Relaxed structures: P63/mmc Hf(10-11) on Pna21 BiInO3(100)

5 cells of Hf(10-11) on 2 of BiInO3(100), with [4-51-3] along [011]; the film is strained by +4.6% and −1.9% in the plane and −1.1% along its normal. The learned potential PET-MAD placed the film on the substrate, for up to three pairs of terminations. DFT then relaxed up to 6 Å on each side of the interface, with the rest of the substrate held and the rest of the film rigid, and the same atoms of each slab alone.

The interface (Bi28Hf50In28O84), relaxed in r2SCAN+rVV10:
190
Lattice="5.6183 8.3225 0 -5.6183 8.3225 0 0 0 44.8" pbc="T T F"
O -1.785 5.842 6.617
O 3.833 5.842 6.617
O -1.681 10.18 6.687
O 3.938 10.18 6.687
Bi -2.579 8.324 7.148
Bi 3.04 8.324 7.148
O 0.732 3.949 7.315
O 0.732 12.272 7.315
In -0.056 5.933 7.739
In -0.056 14.255 7.739
In 0.024 2.031 7.81
Bi -2.765 4.308 7.806
Bi 2.853 4.308 7.806
In 0.024 10.354 7.81
O -0.64 8.033 8.001
O 4.978 8.033 8.001
O -3.746 6.187 8.581
O 1.873 6.187 8.581
O -3.823 9.472 8.703
O 1.795 9.472 8.703
O -1.101 5.354 9.502
O -1.101 13.676 9.502
O -0.849 1.953 9.763
O -0.849 10.275 9.763
O 2.126 3.852 10.302
Bi -0.037 8.252 10.312
O 2.126 12.175 10.302
Bi -0.037 16.575 10.312
In -2.839 5.98 10.618
In 2.779 5.98 10.618
In -2.838 10.172 10.578
In 2.781 10.172 10.578
O -2.177 8.021 10.896
O 3.441 8.021 10.896
Bi -0.004 4.11 11.027
Bi -0.004 12.433 11.027
O 0.9 6.107 11.621
O 0.9 14.429 11.621
O -4.524 9.527 11.856
O 1.094 9.527 11.856
O -1.715 5.366 12.384
O -1.715 13.688 12.384
O -1.912 10.264 12.632
O 3.706 10.264 12.632
O 0.643 3.872 13.335
Bi -2.802 8.309 13.262
Bi 2.816 8.309 13.262
O 0.643 12.195 13.335
In 0.002 1.856 13.614
In -0.002 6.017 13.612
In 0.002 10.178 13.614
In -0.002 14.339 13.612
O -0.643 8.034 13.891
O 4.975 8.034 13.891
Bi -2.816 12.47 13.963
Bi 2.802 12.47 13.963
O -3.707 6.102 14.593
O 1.912 6.102 14.593
O -3.903 9.527 14.842
O 1.715 9.527 14.842
O -1.094 5.366 15.37
O -1.094 13.688 15.37
O -0.897 1.941 15.618
O -0.897 10.264 15.618
Bi -0.007 8.309 16.248
Bi -0.007 16.632 16.248
O 2.166 3.872 16.321
O 2.166 12.195 16.321
In -2.807 6.017 16.598
In 2.811 6.017 16.598
In -2.811 10.178 16.599
In 2.807 10.178 16.599
Bi 0.007 4.148 16.949
O -2.166 8.034 16.877
O 3.452 8.034 16.877
Bi 0.007 12.47 16.949
O 0.897 6.102 17.579
O 0.897 14.425 17.579
O -4.524 9.527 17.827
O 1.094 9.527 17.827
O -1.715 5.366 18.356
O -1.715 13.688 18.356
O -1.912 10.264 18.604
O 3.706 10.264 18.604
Bi -2.802 8.309 19.234
Bi 2.816 8.309 19.234
O 0.643 3.872 19.306
O 0.643 12.195 19.306
In 0.002 1.856 19.585
In -0.002 6.017 19.584
In 0.002 10.178 19.585
In -0.002 14.339 19.584
O -0.643 8.034 19.862
O 4.975 8.034 19.862
Bi -2.816 12.47 19.935
Bi 2.802 12.47 19.935
O -3.707 6.102 20.565
O 1.912 6.102 20.565
O -3.903 9.527 20.813
O 1.715 9.527 20.813
O -1.094 5.366 21.341
O -1.094 13.688 21.341
O -0.82 1.904 21.612
O -0.972 10.324 21.581
O 2.104 3.818 22.167
Bi 0.059 8.351 22.247
Bi -0.049 16.563 22.18
O 2.276 12.175 22.325
In 2.839 6.03 22.546
In -2.774 5.948 22.568
In -2.906 10.124 22.589
O 3.499 8.044 22.702
In 2.927 10.113 22.711
Bi 0.065 4.134 22.839
Bi 0.098 12.084 22.822
O -2.2 8.056 22.937
O 0.856 6.173 23.309
O 0.946 9.958 23.586
O 1.107 14.593 23.937
O -4.424 9.388 24.061
O -1.917 13.658 24.34
O -1.536 2.409 24.443
O -1.629 5.808 24.535
O 1.069 4.016 24.938
Bi -2.991 7.697 25.059
O -0.064 11.999 25.098
Bi -2.358 11.684 25.208
In 0.364 5.945 25.494
In -0.231 14.115 25.613
In 0.221 2.181 25.674
Bi 2.537 7.848 25.695
O -1.255 9.137 25.736
In 0.695 10.108 25.849
Bi 2.929 12.13 25.779
O -3.234 5.878 27.201
O -3.4 8.851 27.213
O 5.136 8.757 27.447
Hf -1.503 9.227 27.746
O -0.935 7.313 27.986
Hf -1.478 5.36 28.139
Hf 4.144 10.447 28.14
Hf 4.083 7.236 28.186
Hf -1.355 12.364 28.243
O 2.666 5.59 28.397
Hf 1.195 3.937 28.457
Hf 1.05 7.238 28.467
O 2.671 8.892 28.625
Hf 1.167 13.839 28.719
Hf -4.517 8.924 28.789
Hf 1.156 10.606 28.833
Hf 2.937 5.555 30.623
Hf -2.618 10.669 30.55
Hf -2.638 3.986 30.67
Hf -2.678 7.242 30.709
Hf 3.005 8.89 30.707
Hf -0.075 2.382 31.009
Hf -0.07 5.626 31.128
Hf -0.133 8.912 31.143
Hf -0.125 12.249 31.131
Hf -0.135 15.497 31.088
Hf 1.688 3.935 33.039
Hf 1.688 7.264 33.039
Hf -3.93 8.928 33.039
Hf 1.688 10.593 33.039
Hf 1.688 13.922 33.039
Hf -1.372 3.936 33.498
Hf -1.372 7.265 33.498
Hf 4.246 8.93 33.498
Hf -1.372 10.594 33.498
Hf -1.372 13.923 33.498
Hf 0.432 2.269 35.42
Hf 0.432 5.598 35.42
Hf 0.432 8.927 35.42
Hf 0.432 12.256 35.42
Hf 0.432 15.585 35.42
Hf -2.645 5.606 35.946
Hf 2.973 7.271 35.946
Hf -2.645 8.935 35.946
Hf 2.973 10.6 35.946
Hf -2.645 12.264 35.946
Hf -0.722 3.933 37.732
Hf -0.722 7.262 37.732
Hf 4.896 8.926 37.732
Hf -0.722 10.591 37.732
Hf -0.722 13.92 37.732
Hf 1.785 5.597 38.174
Hf -3.833 7.262 38.174
Hf 1.785 8.926 38.174
Hf -3.833 10.591 38.174
Hf 1.785 12.255 38.174

The strained slab of P63/mmc Hf(10-11) alone (Hf50), relaxed in r2SCAN+rVV10:
50
Lattice="5.6183 8.3225 0 -5.6183 8.3225 0 0 0 23.04" pbc="T T F"
Hf -1.429 2.408 6.588
Hf -1.43 5.736 6.587
Hf 4.189 7.401 6.59
Hf -1.429 9.066 6.591
Hf -1.43 12.395 6.586
Hf 1.077 4.074 7.021
Hf 1.078 7.396 7.019
Hf -4.54 9.067 7.019
Hf 1.078 10.736 7.02
Hf 1.077 14.055 7.021
Hf -2.647 4.072 8.87
Hf 2.971 5.738 8.87
Hf -2.647 7.402 8.869
Hf 2.971 9.065 8.869
Hf -2.647 10.729 8.87
Hf -0.127 2.407 9.348
Hf -0.127 5.738 9.348
Hf -0.127 9.066 9.349
Hf -0.128 12.395 9.348
Hf -0.127 15.725 9.349
Hf 1.636 4.072 11.289
Hf 1.636 7.401 11.289
Hf -3.983 9.066 11.289
Hf 1.636 10.73 11.289
Hf 1.636 14.059 11.289
Hf -1.424 4.074 11.749
Hf -1.424 7.403 11.749
Hf 4.194 9.067 11.749
Hf -1.424 10.732 11.749
Hf -1.424 14.061 11.749
Hf 0.379 2.407 13.671
Hf 0.379 5.736 13.671
Hf 0.379 9.065 13.671
Hf 0.379 12.394 13.671
Hf 0.379 15.723 13.671
Hf -2.697 5.744 14.196
Hf 2.921 7.408 14.196
Hf -2.697 9.073 14.196
Hf 2.921 10.737 14.196
Hf -2.697 12.402 14.196
Hf -0.775 4.07 15.983
Hf -0.775 7.399 15.983
Hf 4.844 9.063 15.983
Hf -0.775 10.728 15.983
Hf -0.775 14.057 15.983
Hf 1.733 5.735 16.425
Hf -3.886 7.399 16.425
Hf 1.733 9.064 16.425
Hf -3.886 10.728 16.425
Hf 1.733 12.393 16.425
